Relaxed structures from a DFT study of interstitial B at the coincidence interface of Al-terminated θ-CuAl2(001) with two sheets of graphene

They can include metastable forms and reference structures, such as a clean host or a free molecule. Learned potentials proposed many of the starting structures, and made any amorphous part.

A periodic cell (Al60BC80Cu30), relaxed in r2SCAN+rVV10 with the first 58 atoms held:
171
Lattice="5.9905 5.9905 0 -11.981 5.9905 0 -0.4196 -0.4196 19.7198" pbc="T T T"
C -1.664 1.918 14.944
C -3.055 2.309 14.935
C 0.729 2.502 14.941
C -0.66 2.914 14.92
C -5.859 3.106 14.927
C -7.25 3.51 14.918
C -1.061 4.307 14.917
C -2.451 4.716 14.936
C -7.655 4.902 14.927
C -9.041 5.315 14.938
C -0.06 5.302 14.94
C -5.254 5.507 14.93
C 3.722 5.499 14.941
C 2.335 5.91 14.925
C -2.864 6.102 14.932
C -4.254 6.506 14.918
C -9.45 6.704 14.92
C -10.842 7.105 14.925
C 1.934 7.302 14.92
C -8.452 7.706 14.935
C 0.545 7.71 14.938
C -4.659 7.897 14.932
C -6.044 8.309 14.936
C -2.257 8.504 14.942
C -8.843 9.097 14.944
C -6.454 9.7 14.917
C -7.846 10.1 14.92
C -5.459 10.701 14.94
C -1.261 0.516 14.996
C 1.737 3.51 14.996
C -3.456 3.708 14.985
C -4.858 4.113 14.963
C 1.332 4.911 14.953
C -6.648 5.902 14.963
C -11.84 6.102 14.953
C -0.46 6.701 14.998
C -1.862 7.109 14.981
C -7.053 7.305 14.985
C -3.652 8.898 14.981
C -4.059 10.301 14.998
Cu -1.098 0.675 17.244
Cu 1.895 3.673 17.244
Cu -3.961 3.789 17.232
Cu -6.971 6.799 17.232
Cu -0.973 6.787 17.231
Cu -3.974 9.788 17.231
Al -3.086 1.701 18.49
Al -6.033 2.825 18.484
Al -0.11 2.755 18.494
Al -7.935 4.728 18.484
Al -1.942 4.727 18.487
Al 3.975 4.66 18.494
Al -10.982 5.792 18.486
Al -4.933 5.828 18.483
Al 1.022 5.769 18.486
Al -9.06 7.675 18.49
Al -3.03 7.73 18.478
Al -6.034 8.819 18.487
Al 1.432 2.109 1.113
Al -1.538 3.212 1.07
Al -5.641 5.147 1.059
Al 0.334 5.126 1.11
Al -8.63 6.238 1.096
Al -2.636 6.249 1.071
Al 3.333 6.205 1.114
Al -4.539 8.132 1.104
Al 1.456 8.112 1.074
Al -7.549 9.219 1.098
Al -1.529 9.229 1.105
Al -5.644 11.11 1.109
Cu -3.589 4.186 2.21
Cu -0.605 1.172 2.292
Cu 2.384 4.167 2.295
Cu -6.596 7.187 2.276
Cu -0.593 7.179 2.285
Cu -3.589 10.181 2.279
Al -2.631 2.132 3.42
Al -5.651 3.228 3.418
Al -1.531 5.144 3.424
Al -4.562 6.239 3.407
Al 0.37 3.195 3.5
Al 4.418 5.139 3.483
Al -7.562 5.166 3.48
Al -10.555 6.225 3.48
Al 1.436 6.211 3.485
Al -8.625 8.136 3.483
Al -2.633 8.147 3.473
Al -5.633 9.223 3.461
Cu -3.596 4.191 4.516
Cu -0.602 1.182 4.71
Cu 2.4 4.171 4.693
Cu -6.598 7.191 4.686
Cu -0.599 7.185 4.702
Cu -3.608 10.188 4.666
Al -5.686 5.113 5.749
Al -4.548 2.126 5.772
Al -1.514 3.269 5.763
Al 3.35 6.232 5.837
Al -2.641 6.26 5.768
Al -4.558 8.129 5.811
Al -1.576 9.193 5.847
Al 1.427 2.162 5.905
Al 0.376 5.185 5.867
Al -8.648 6.225 5.869
Al -7.541 9.223 5.863
Al -5.646 11.126 5.854
Cu -3.6 4.201 6.773
Cu -6.57 7.129 7.15
Cu -3.595 10.165 7.139
Cu -0.649 1.253 7.189
Cu 2.388 4.211 7.185
Cu -0.602 7.193 7.214
Al 0.196 3.441 8.045
Al -7.431 4.972 8.029
Al 1.633 6.395 8.044
Al -2.822 8.016 8.028
Al 4.516 5.089 8.096
Al -10.534 6.259 8.115
Al -8.661 8.075 8.108
Al -5.649 9.208 8.114
Al -2.613 2.404 8.297
Al -5.441 3.214 8.272
Al -1.782 5.215 8.295
Al -4.604 6.049 8.258
B -3.623 4.23 8.812
C 2.776 4.458 11.649
C -9.01 5.251 11.636
C -10.404 5.657 11.633
C -8.007 6.254 11.641
C -10.808 7.051 11.645
C -8.412 7.648 11.636
C -9.805 8.053 11.645
C -6.015 8.246 11.643
C -7.408 8.652 11.638
C -5.012 9.251 11.638
C -2.615 9.849 11.647
C -7.813 10.044 11.643
C -5.417 10.644 11.639
C -6.809 11.048 11.648
C -1.223 0.46 11.665
C -0.22 1.464 11.664
C -3.02 2.256 11.711
C -4.413 2.661 11.717
C -0.625 2.856 11.682
C -2.017 3.26 11.717
C -7.213 3.454 11.668
C 1.772 3.455 11.652
C 0.38 3.859 11.666
C -4.817 4.053 11.734
C -6.209 4.457 11.695
C -2.422 4.652 11.729
C -3.814 5.056 11.739
C -0.024 5.251 11.668
C -1.419 5.654 11.688
C -6.614 5.849 11.668
C 2.372 5.85 11.66
C 0.979 6.255 11.66
C -4.217 6.448 11.7
C -5.61 6.853 11.668
C 3.375 6.854 11.678
C -1.822 7.049 11.675
C -3.215 7.452 11.675
C 0.575 7.649 11.679
C -0.819 8.052 11.67
C -3.618 8.845 11.651
Cu -1.039 0.727 19.609
Cu 1.945 3.731 19.618
Cu -3.998 3.768 19.578
Cu -6.998 6.772 19.593
Cu -1.005 6.765 19.601
Cu -3.994 9.757 19.605
